Relaxed structures: Fm-3m TiN(100) on R-3 CaPdF6(01-12)

10 cells of TiN(100) on 3 of CaPdF6(01-12), with [011] along [01-1-1]; the film is strained by +1.4% and −4.7% in the plane and +0.7% along its normal. The learned potential PET-MAD placed the film on the substrate, for up to three pairs of terminations. DFT then relaxed up to 6 Å on each side of the interface, with the rest of the substrate held and the rest of the film rigid, and the same atoms of each slab alone.

The strained slab of Fm-3m TiN(100) alone (60 N and 60 Ti atoms), relaxed in r2SCAN+rVV10:
120
Lattice="0 5.7043 0 -15.1742 0 0 0 0 24" pbc="T T F"
N -12.606 0.429 6.638
N -9.572 0.428 6.638
N -6.537 0.429 6.638
N -3.502 0.428 6.638
N -0.467 0.429 6.638
N -12.606 3.28 6.638
N -9.572 3.281 6.638
N -6.537 3.28 6.638
N -3.502 3.281 6.638
N -0.467 3.28 6.638
Ti -14.124 1.854 6.823
Ti -11.089 1.854 6.823
Ti -8.054 1.854 6.823
Ti -5.019 1.854 6.823
Ti -1.984 1.854 6.823
Ti -14.124 4.707 6.823
Ti -11.089 4.707 6.823
Ti -8.054 4.707 6.823
Ti -5.019 4.707 6.823
Ti -1.984 4.707 6.823
Ti -12.606 0.429 8.849
Ti -9.571 0.428 8.849
Ti -6.537 0.429 8.849
Ti -3.502 0.428 8.849
Ti -0.467 0.429 8.849
N -14.123 1.855 8.804
N -11.089 1.855 8.804
N -8.054 1.855 8.804
N -5.019 1.855 8.804
N -1.984 1.855 8.804
Ti -12.606 3.281 8.849
Ti -9.571 3.281 8.849
Ti -6.537 3.281 8.849
Ti -3.502 3.281 8.849
Ti -0.467 3.281 8.849
N -14.123 4.707 8.804
N -11.089 4.707 8.804
N -8.054 4.707 8.804
N -5.019 4.707 8.804
N -1.984 4.707 8.804
Ti -14.123 1.855 10.897
Ti -11.088 1.855 10.897
Ti -8.054 1.855 10.897
Ti -5.019 1.855 10.897
Ti -1.984 1.855 10.897
Ti -14.123 4.707 10.897
Ti -11.089 4.707 10.897
Ti -8.054 4.707 10.897
Ti -5.019 4.707 10.897
Ti -1.984 4.707 10.897
N -12.606 0.429 10.967
N -9.571 0.429 10.967
N -6.536 0.429 10.967
N -3.501 0.429 10.967
N -0.466 0.429 10.967
N -12.606 3.281 10.967
N -9.571 3.281 10.967
N -6.536 3.281 10.967
N -3.501 3.281 10.967
N -0.466 3.281 10.967
N -14.122 1.854 13.049
N -11.088 1.854 13.049
N -8.053 1.854 13.049
N -5.018 1.854 13.049
N -1.983 1.854 13.049
N -14.122 4.706 13.049
N -11.088 4.706 13.049
N -8.053 4.706 13.049
N -5.018 4.706 13.049
N -1.983 4.706 13.049
Ti -12.607 0.429 13.079
Ti -9.572 0.429 13.079
Ti -6.537 0.429 13.079
Ti -3.502 0.429 13.079
Ti -0.467 0.429 13.079
Ti -12.607 3.282 13.079
Ti -9.572 3.282 13.079
Ti -6.537 3.282 13.079
Ti -3.502 3.282 13.079
Ti -0.467 3.282 13.079
N -12.606 0.428 15.189
N -9.571 0.428 15.189
N -6.536 0.428 15.189
N -3.502 0.428 15.189
N -0.467 0.428 15.189
Ti -14.126 1.854 15.168
Ti -11.091 1.854 15.168
Ti -8.056 1.854 15.168
Ti -5.021 1.854 15.168
Ti -1.986 1.854 15.168
N -12.606 3.28 15.189
N -9.571 3.28 15.189
N -6.536 3.28 15.189
N -3.502 3.28 15.189
N -0.467 3.28 15.189
Ti -14.126 4.706 15.168
Ti -11.091 4.706 15.168
Ti -8.056 4.706 15.168
Ti -5.021 4.706 15.168
Ti -1.986 4.706 15.168
Ti -12.606 0.428 17.185
Ti -9.571 0.428 17.185
Ti -6.536 0.428 17.185
Ti -3.501 0.428 17.185
Ti -0.467 0.428 17.185
Ti -12.606 3.28 17.185
Ti -9.571 3.28 17.185
Ti -6.536 3.28 17.185
Ti -3.501 3.28 17.185
Ti -0.467 3.28 17.185
N -14.122 1.855 17.384
N -11.087 1.855 17.384
N -8.053 1.855 17.384
N -5.018 1.855 17.384
N -1.983 1.855 17.384
N -14.122 4.707 17.384
N -11.087 4.707 17.384
N -8.053 4.707 17.384
N -5.018 4.707 17.384
N -1.983 4.707 17.384
